Relaxed surfaces of NaSrPd4Si4 (Cmmm)

Miller indices refer to the conventional cell with roughly a = 6.0 Å, b = 9.8 Å, c = 6.0 Å. A slab's termination, or an adsorbate's site, needn't be the most stable one. Unless it was free, the lattice is the bulk crystal's, which may come from another functional.

A (110) slab (2 Na, 8 Pd, 8 Si and 2 Sr atoms), relaxed in RPBE with the first 10 atoms held:
20
Lattice="5.8112 0 0 0 6.1641 0 0 0 24.5097" pbc="T T F"
Si 1.072 3.082 10.279
Na 0 0 10.943
Pd 2.906 1.516 10.943
Pd 2.906 4.648 10.943
Si 4.74 3.082 11.607
Si 2.648 0 12.903
Pd 4.517 1.516 13.545
Sr 1.611 3.082 13.545
Pd 4.517 4.648 13.545
Si 0.575 0 14.186
Si 5.214 0 7.895
Sr 4.099 3.082 8.078
Pd 1.211 1.44 8.531
Pd 1.211 4.724 8.531
Si 3.127 0 8.973
Si 4.297 3.082 15.513
Pd 0.376 1.613 16.01
Pd 0.376 4.552 16.01
Na 3.202 0 16.306
Si 2.199 3.082 16.67

A (110) slab (2 Na, 8 Pd, 8 Si and 2 Sr atoms), relaxed in RPBE with the first 11 atoms held:
20
Lattice="5.8112 0 0 0 6.1641 0 0 0 24.5097" pbc="T T F"
Si 5.214 0 6.645
Sr 4.099 3.082 6.828
Pd 1.211 1.44 7.281
Pd 1.211 4.724 7.281
Si 3.127 0 7.723
Si 1.072 3.082 9.029
Na 0 0 9.693
Pd 2.906 1.516 9.693
Pd 2.906 4.648 9.693
Si 4.74 3.082 10.357
Si 2.648 0 11.653
Sr 1.601 3.082 12.231
Pd 4.519 1.487 12.26
Pd 4.519 4.677 12.26
Si 0.613 0 13.001
Si 4.292 3.082 14.21
Pd 0.37 1.629 14.759
Pd 0.37 4.535 14.759
Na 3.212 0 15.051
Si 2.209 3.082 15.38

A (110) slab with H added as an adsorbate (1 H, 2 Na, 8 Pd, 8 Si and 2 Sr atoms), relaxed in RPBE with the first 11 atoms held:
21
Lattice="5.8112 0 0 0 6.1641 0 0 0 24.5097" pbc="T T F"
Si 5.214 0 6.645
Sr 4.099 3.082 6.828
Pd 1.211 1.44 7.281
Pd 1.211 4.724 7.281
Si 3.127 0 7.723
Si 1.072 3.082 9.029
Na 0 0 9.693
Pd 2.906 1.516 9.693
Pd 2.906 4.648 9.693
Si 4.74 3.082 10.357
Si 2.648 0 11.653
Pd 4.514 1.5 12.259
Sr 1.622 3.082 12.275
Pd 4.514 4.664 12.259
Si 0.598 0 12.964
Si 4.31 3.082 14.203
Pd 0.361 1.636 14.724
Pd 0.36 4.528 14.724
Na 3.209 0 14.964
Si 2.191 3.082 15.453
H 2.676 3.082 16.894

A (110) slab with H added as an adsorbate (1 H, 2 Na, 8 Pd, 8 Si and 2 Sr atoms), relaxed in RPBE with the first 11 atoms held:
21
Lattice="5.8112 0 0 0 6.1641 0 0 0 24.5097" pbc="T T F"
Si 2.199 3.082 6.59
Na 3.202 0 6.954
Pd 0.376 1.613 7.25
Pd 0.376 4.552 7.25
Si 4.297 3.082 7.747
Si 0.575 0 9.073
Pd 4.517 1.516 9.715
Sr 1.611 3.082 9.715
Pd 4.517 4.648 9.715
Si 2.648 0 10.357
Si 4.74 3.082 11.653
Na 5.807 0.003 12.231
Pd 2.944 1.534 12.283
Pd 2.945 4.63 12.281
Si 1.037 3.08 12.944
Si 3.172 0.001 14.247
Pd 1.245 1.415 14.657
Pd 1.245 4.751 14.651
Sr 4.105 3.083 15.131
Si 5.27 0 15.484
H 4.821 6.148 16.95

A (110) slab with CO added as an adsorbate (1 C, 2 Na, 1 O, 8 Pd, 8 Si and 2 Sr atoms), relaxed in RPBE with the first 11 atoms held:
22
Lattice="5.8112 0 0 0 6.1641 0 0 0 24.5097" pbc="T T F"
Si 5.214 0 6.645
Sr 4.099 3.082 6.828
Pd 1.211 1.44 7.281
Pd 1.211 4.724 7.281
Si 3.127 0 7.723
Si 1.072 3.082 9.029
Na 0 0 9.693
Pd 2.906 1.516 9.693
Pd 2.906 4.648 9.693
Si 4.74 3.082 10.357
Si 2.648 0 11.653
Sr 1.566 3.082 12.223
Pd 4.503 1.503 12.278
Pd 4.503 4.661 12.278
Si 0.58 0 12.935
Si 4.248 3.082 14.249
Pd 0.279 1.492 14.9
Pd 0.279 4.672 14.9
Na 3.146 0 15.011
Si 2.101 3.082 15.277
C 5.694 6.163 16.405
O 5.702 0 17.576

A (110) slab with CO added as an adsorbate (1 C, 2 Na, 1 O, 8 Pd, 8 Si and 2 Sr atoms), relaxed in RPBE with the first 11 atoms held:
22
Lattice="5.8112 0 0 0 6.1641 0 0 0 24.5097" pbc="T T F"
Si 5.214 0 6.645
Sr 4.099 3.082 6.828
Pd 1.211 1.44 7.281
Pd 1.211 4.724 7.281
Si 3.127 0 7.723
Si 1.072 3.082 9.029
Na 0 0 9.693
Pd 2.906 1.516 9.693
Pd 2.906 4.648 9.693
Si 4.74 3.082 10.357
Si 2.648 0 11.653
Sr 1.586 3.067 12.224
Pd 4.526 1.487 12.289
Pd 4.518 4.688 12.25
Si 0.619 0.03 13.003
Si 4.306 3.076 14.186
Pd 0.382 4.52 14.728
Na 3.209 0 15.021
Pd 0.307 1.533 15.011
Si 2.219 3.085 15.313
C 5.634 0.831 16.806
O 5.59 0.592 17.938

A (110) slab with CO added as an adsorbate (1 C, 2 Na, 1 O, 8 Pd, 8 Si and 2 Sr atoms), relaxed in RPBE with the first 11 atoms held:
22
Lattice="5.8112 0 0 0 6.1641 0 0 0 24.5097" pbc="T T F"
Si 2.199 3.082 6.59
Na 3.202 0 6.954
Pd 0.376 1.613 7.25
Pd 0.376 4.552 7.25
Si 4.297 3.082 7.747
Si 0.575 0 9.073
Pd 4.517 1.516 9.715
Sr 1.611 3.082 9.715
Pd 4.517 4.648 9.715
Si 2.648 0 10.357
Si 4.74 3.082 11.653
Na 0.016 6.131 12.198
Pd 2.941 1.555 12.268
Pd 2.914 4.602 12.315
Si 1.012 3.123 12.972
Si 3.112 6.136 14.214
Pd 1.199 1.375 14.589
Pd 1.27 4.622 15.029
Sr 4.131 3.04 15.162
Si 5.202 6.144 15.207
C 1.611 3.915 16.842
O 1.451 3.703 17.978
